Rb2NbPAs (Immm)

Rb2NbPAs was derived from Rb2VPAs (Immm; itself a randomly generated crystal) by replacing V by Nb.

Method
The geometry is from PBEsol (GPAW, 500 eV cutoff) under symmetry constraints. Values from the machine-learned potential SevenNet-0 follow a separate relaxation.

Computing times, on virtual CPUs of a shared server
Method | k-points | One run
PBEsol (GPAW) | 10×10×10 | 2.6 min on 6 CPUs
SevenNet-0 | n/a | under 1 s on 1 CPU
One run is the wall time to compute the 5-atom cell from scratch, at fixed geometry with those k-points, plus any analysis of its bands, orbitals and charges, which differs between methods.

A machine-learned potential finds that this structure, once disturbed, distorts and gains at least 25 meV per atom. The density of states is a broadened average over interpolated bands, and can be 20% or more from the value at the Fermi level itself. The formation energy's elemental references include orthorhombic P.

Structure
The crystal is orthorhombic (Immm). Its primitive cell in POSCAR format:
Rb2NbPAs
1.0
-2.4483 2.5259 6.2819
2.4483 -2.5259 6.2819
2.4483 2.5259 -6.2819
P Nb As Rb
1 1 1 2
Direct
0.5 0.5 0
0.5 0 0.5
0 0 0
0.8191 0.3191 0.5
0.1809 0.6809 0.5

Stability
At 0 K, SevenNet-0 finds it unstable, with imaginary vibration in a supercell of 40 atoms (down to 40i cm⁻¹).

Properties
Property | Method and value
Formation energy (eV/atom) | PBEsol gives −0.025, SevenNet-0 gives −0.217
Volume per atom (Å³) | PBEsol gives 31.08, SevenNet-0 gives 30.64
Bulk modulus (GPa) | SevenNet-0 gives 36
Density of states at E_F (states/eV per atom) | PBEsol gives 1.91

It has no band gap in PBEsol, and the states at the Fermi level are mainly Nb d.